Relaxed structures from a DFT study of the aqueous half-reaction [RuF4(H2O)2]⁻ + e⁻ ⇌ [RuF4(H2O)2]²⁻

They can include metastable forms and fragments. Learned potentials proposed many of the starting structures.

A dissolved species (4 F, 4 H, 2 O and 1 Ru atoms, charge -2, singlet), relaxed in B3LYP-D4 in a continuum of water:
11
pbc="F F F"
Ru 0 0 -0.001
F -0.525 -0.622 -1.973
F -1.984 -0.372 0.646
F 1.984 0.373 -0.646
F 0.524 0.624 1.972
O -0.413 2.127 0.125
O 0.413 -2.127 -0.125
H -1.366 2.317 0.137
H -0.136 2.133 1.07
H 0.137 -2.136 -1.07
H 1.366 -2.318 -0.135

A dissolved species (4 F, 4 H, 2 O and 1 Ru atoms, charge -2, singlet), relaxed in B3LYP-D4 in a continuum of water:
11
pbc="F F F"
Ru 0 0 0
F 0.489 -2.067 0.203
F -0.49 2.067 -0.204
F -1.68 -0.271 1.261
F 1.68 0.27 -1.263
O -1.377 0.162 -1.67
O 1.377 -0.162 1.67
H -2.254 -0.19 -1.443
H 1.446 -1.134 1.53
H -1.445 1.134 -1.529
H 2.254 0.191 1.444

A dissolved species (4 F, 4 H, 2 O and 1 Ru atoms, charge -2, singlet), relaxed in B3LYP-D4 in a continuum of water:
11
pbc="F F F"
Ru -0.277 -0.217 -0.713
F 1.449 -1.443 -0.971
F -0.068 0.551 -2.673
F -1.957 1.04 -0.322
F -1.539 -1.766 -1.406
O 1.034 1.397 -0.002
O -0.502 -1.008 1.323
H 0.347 -1.212 1.748
H 1.834 1.064 0.437
H 0.605 1.961 0.662
H -0.927 -0.366 1.916

A dissolved species (4 F, 2 H, 1 O and 1 Ru atoms, charge -2, singlet), relaxed in B3LYP-D4 in a continuum of water:
8
pbc="F F F"
Ru 0.214 0.468 0.635
F -0.435 1.554 -1.081
F -1.54 1.015 1.635
F 0.882 -0.465 2.358
F 2.008 -0.051 -0.342
O -0.559 -0.924 -0.721
H -0.794 -0.229 -1.383
H 0.223 -1.369 -1.1

A dissolved species (4 F, 4 H, 2 O and 1 Ru atoms, charge -2, singlet), relaxed in B3LYP-D4 in a continuum of water:
11
pbc="F F F"
Ru -0.187 0.274 0.233
F 1.694 0.776 1.078
F -1.032 -0.007 2.152
F -2.029 -0.278 -0.662
F -0.535 2.315 -0.193
O 0.146 -1.823 0.754
O 0.654 0.646 -1.753
H 1.625 0.637 -1.751
H -0.336 -1.704 1.603
H 0.405 1.595 -1.694
H -0.405 -2.43 0.233

A dissolved species (4 F, 4 H, 2 O and 1 Ru atoms, charge -2, singlet), relaxed in B3LYP-D4 in a continuum of water:
11
pbc="F F F"
Ru -0.003 0.493 0.44
F 0.133 1.855 -1.192
F -0.177 -0.995 1.959
F 1.726 1.357 1.282
F -1.303 1.749 1.536
O -1.793 -0.489 -0.367
O 1.337 -0.759 -0.753
H -1.659 -0.912 -1.231
H 1.487 -0.273 -1.582
H -1.962 -1.226 0.245
H 2.215 -0.801 -0.337

A dissolved species (4 F, 4 H, 2 O and 1 Ru atoms, charge -2, singlet), relaxed in B3LYP-D4 in a continuum of water:
11
pbc="F F F"
Ru -0.014 0.507 0.421
F -1.414 0.731 1.983
F 1.225 -0.606 1.75
F 0.91 2.353 0.862
F -1.205 1.482 -1.057
O 1.322 0.355 -1.314
O -0.878 -1.464 0.022
H 0.751 0.765 -1.989
H -1.795 -1.525 0.339
H 1.475 -0.549 -1.632
H -0.375 -2.049 0.615

A dissolved species (4 F, 4 H, 2 O and 1 Ru atoms, charge -2, singlet), relaxed in B3LYP-D4 in a continuum of water:
11
pbc="F F F"
Ru -0.509 0.28 -0.315
F 0.483 2.14 -0.601
F -0.783 0.186 -2.403
F -1.374 -1.617 0.164
F -2.386 1.195 -0.01
O -0.333 0.14 1.873
O 1.462 -0.618 -0.617
H 2.096 0.114 -0.707
H 0.572 0.017 2.202
H 1.506 -1.082 -1.47
H -0.733 -0.755 1.884

A dissolved species with 12 outer waters (4 F, 28 H, 14 O and 1 Ru atoms, charge -2, singlet), relaxed in B3LYP-D4 in a continuum of water:
47
pbc="F F F"
Ru -0.371 0.968 -0.078
F 1.638 1.488 0.38
F -0.861 1.195 2.014
F -2.412 0.456 -0.543
F -0.83 3.011 -0.486
O 0.112 -1.117 0.253
O 0.166 0.707 -2.153
H 1.158 0.72 -2.221
H 0.194 -1.27 1.23
H -0.171 1.491 -2.658
H -0.649 -1.667 -0.074
O 2.835 0.669 -1.791
H 2.85 -0.299 -1.63
H 2.521 1.036 -0.923
O -1.149 -1.351 -3.404
H -0.563 -0.665 -3
H -0.619 -1.779 -4.093
O -1.188 2.869 -3.071
H -1.958 2.264 -3.166
H -1.138 3.054 -2.096
O 4.223 -1.899 1.087
H 4.143 -2.703 1.623
H 3.592 -2.029 0.337
O 2.828 0.184 2.34
H 3.354 -0.53 1.914
H 2.412 0.685 1.591
O -0.832 3.873 2.006
H -0.83 2.927 2.271
H -0.838 3.764 1.025
O -3.11 0.806 -3.062
H -2.91 0.699 -2.097
H -2.593 0.085 -3.468
O -2.097 -2.143 -0.891
H -1.778 -2.108 -1.819
H -2.386 -1.209 -0.737
O 2.408 -1.966 -0.956
H 2.23 -2.748 -1.498
H 1.543 -1.717 -0.541
O 0.393 -0.892 2.937
H -0.136 -0.075 2.734
H 1.33 -0.58 2.845
O -3.483 0.728 1.884
H -3.331 0.593 0.922
H -2.562 0.932 2.163
O -0.196 -2.103 5.319
H 0.006 -1.665 4.455
H -0.942 -2.69 5.126

A dissolved species with 12 outer waters (4 F, 28 H, 14 O and 1 Ru atoms, charge -2, singlet), relaxed in B3LYP-D4 in a continuum of water:
47
pbc="F F F"
Ru 0.453 0.161 -0.076
F 1.858 1.091 1.247
F -1.068 0.301 1.402
F -0.946 -0.846 -1.36
F -0.101 2.092 -0.777
O 1.071 -1.782 0.636
O 1.992 0.026 -1.578
H 2.706 0.667 -1.349
H 1.367 -1.698 1.576
H 1.666 0.293 -2.478
H 0.329 -2.424 0.608
O 0.915 2.517 3.309
H 1.26 2.041 2.517
H 0.417 1.827 3.782
O -3.079 0.238 -2.441
H -2.319 -0.178 -1.961
H -3.625 0.638 -1.749
O -1.131 2.164 -3.175
H -0.758 2.178 -2.254
H -1.902 1.564 -3.087
O 2.032 -0.911 3.028
H 2.14 -0.128 2.439
H 1.191 -0.701 3.498
O -2.395 -2.014 4.346
H -2.6 -1.942 3.376
H -1.99 -2.888 4.451
O 0.973 0.593 -4.038
H 0.205 1.176 -3.814
H 0.583 -0.308 -4.085
O 3.659 1.936 -0.483
H 3.094 1.67 0.283
H 3.141 2.67 -0.888
O -1.28 -3.091 -0.049
H -1.323 -3.875 -0.615
H -1.239 -2.31 -0.659
O -0.19 -1.918 -3.656
H -0.451 -1.568 -2.768
H 0.511 -2.562 -3.474
O -0.436 -0.027 3.914
H -0.68 0.112 2.959
H -1.072 -0.707 4.224
O -2.872 -1.575 1.692
H -2.498 -2.291 1.14
H -2.227 -0.831 1.55
O 1.794 3.741 -1.488
H 1.766 3.756 -2.456
H 1.062 3.12 -1.221
